Relaxed structures from a DFT study of one Li atom on free-standing monolayer 1H-MoSe2 with a vacancy of one Mo and three of its Se neighbours (cut from the upper face)

They can include metastable forms and reference structures, such as a clean host or a free molecule. Learned potentials proposed many of the starting structures, and made any amorphous part.

A slab (LiMo26Se51, net moment 1 μB), relaxed in r2SCAN+rVV10:
78
Lattice="14.8664 8.5831 0 -14.8664 8.5831 0 0 0 17" pbc="T T F"
Se -3.347 1.933 6.504
Se -1.684 4.832 6.545
Se 1.671 4.852 6.529
Se -13.175 7.607 6.49
Se -9.786 7.598 6.506
Se 9.84 7.627 6.544
Se -11.57 10.483 6.511
Se -3.366 13.293 6.527
Se 3.393 13.258 6.506
Se 0.004 13.361 6.509
Se -8.193 4.73 6.607
Se -4.943 4.768 6.638
Se 4.932 4.752 6.647
Se 8.219 4.754 6.642
Se -6.574 7.631 6.644
Se 6.577 7.611 6.647
Se -3.303 7.666 6.647
Se -0.008 7.672 6.642
Se -8.278 10.496 6.635
Se -1.65 10.518 6.646
Se 1.638 10.504 6.635
Se 4.971 10.461 6.644
Se 8.266 10.48 6.638
Se 3.3 7.655 6.652
Se -4.98 10.481 6.651
Se 0.002 1.727 6.915
Se -1.498 16.298 6.907
Mo -11.515 8.446 8.034
Mo 1.794 14.331 8.033
Mo -1.693 2.918 8.117
Mo 1.627 2.973 8.115
Mo 11.494 8.59 8.115
Mo -1.76 14.27 8.112
Mo -9.881 5.704 8.202
Mo -0.006 5.709 8.247
Mo 9.92 5.734 8.246
Mo -4.921 2.841 8.274
Mo -6.589 5.716 8.293
Mo -3.29 5.743 8.287
Mo 3.274 5.732 8.291
Mo 6.578 5.71 8.307
Mo -8.259 8.574 8.275
Mo -4.952 8.588 8.319
Mo -1.656 8.615 8.306
Mo 1.647 8.608 8.306
Mo 4.953 8.578 8.319
Mo 8.249 8.561 8.287
Mo -9.974 11.399 8.265
Mo -6.632 11.435 8.306
Mo 3.312 11.448 8.274
Mo 6.622 11.431 8.293
Mo -3.327 11.465 8.29
Mo 0.008 11.521 8.264
Se -11.807 10.3 9.787
Se 0.043 13.659 9.786
Se -3.132 1.808 9.861
Se -4.926 4.747 9.939
Se -1.627 4.706 9.891
Se 1.605 4.721 9.914
Se 4.902 4.717 9.94
Se -8.264 4.771 9.922
Se 8.27 4.782 9.935
Se -9.974 7.593 9.868
Se -0.007 7.614 9.936
Se 9.979 7.639 9.89
Se -8.319 10.477 9.94
Se 1.633 10.549 9.939
Se 8.292 10.476 9.939
Se -1.634 10.563 9.939
Se -3.285 13.416 9.912
Se 3.303 13.424 9.868
Se -6.619 7.625 9.956
Se -3.291 7.636 9.969
Se 3.286 7.628 9.967
Se 6.609 7.615 9.969
Se -4.963 10.507 9.967
Se 4.953 10.503 9.956
Li -12.515 7.227 10.51

A slab (Mo26Se51), relaxed in r2SCAN+rVV10:
77
Lattice="14.8664 8.5831 0 -14.8664 8.5831 0 0 0 17" pbc="T T F"
Se -9.887 7.686 6.846
Se 9.89 7.685 6.846
Se -3.317 13.329 6.803
Se 0.001 13.332 6.769
Se 3.319 13.329 6.803
Se -3.286 1.957 6.857
Se 3.288 1.958 6.857
Se -1.631 4.74 6.91
Se 1.634 4.739 6.911
Se -8.26 4.789 6.89
Se -4.956 4.789 6.904
Se 4.958 4.789 6.904
Se 8.262 4.789 6.89
Se -6.592 7.648 6.901
Se -3.29 7.636 6.914
Se 0.001 7.602 6.937
Se 3.293 7.636 6.914
Se 6.595 7.647 6.901
Se -8.251 10.511 6.902
Se -4.951 10.488 6.892
Se -1.637 10.484 6.906
Se 1.639 10.484 6.906
Se 4.954 10.488 6.892
Se 8.253 10.511 6.901
Se -13.379 7.818 7.257
Se 13.38 7.817 7.252
Mo -1.667 14.292 8.373
Mo 1.668 14.291 8.373
Mo -9.948 5.764 8.51
Mo 9.95 5.764 8.51
Mo -11.488 8.631 8.488
Mo 11.492 8.629 8.487
Mo -6.591 11.46 8.548
Mo -3.301 11.463 8.538
Mo 0.001 11.498 8.537
Mo 3.304 11.463 8.537
Mo 6.593 11.46 8.548
Mo -1.69 2.841 8.563
Mo 1.692 2.841 8.564
Mo -4.954 2.876 8.553
Mo 4.957 2.876 8.553
Mo -6.61 5.744 8.556
Mo -3.296 5.726 8.563
Mo 0.001 5.669 8.582
Mo 3.299 5.727 8.563
Mo 6.613 5.744 8.556
Mo -8.248 8.595 8.557
Mo -4.945 8.595 8.567
Mo -1.646 8.587 8.577
Mo 1.649 8.587 8.577
Mo 4.948 8.595 8.567
Mo 8.251 8.595 8.556
Se 0.001 1.387 9.477
Se -3.238 13.429 10.14
Se 3.24 13.429 10.14
Se 0 13.579 10.12
Se -1.668 4.696 10.227
Se 1.67 4.696 10.228
Se -8.301 4.802 10.184
Se -4.963 4.778 10.212
Se 4.966 4.779 10.212
Se 8.303 4.802 10.185
Se -9.94 7.636 10.194
Se -6.606 7.645 10.222
Se -3.298 7.633 10.231
Se 0.001 7.609 10.23
Se 3.301 7.634 10.231
Se 6.609 7.645 10.222
Se 9.944 7.636 10.194
Se -11.569 10.442 10.222
Se 11.572 10.441 10.221
Se -8.248 10.513 10.207
Se -4.938 10.519 10.212
Se -1.639 10.536 10.203
Se 1.641 10.536 10.203
Se 4.941 10.519 10.212
Se 8.25 10.513 10.207
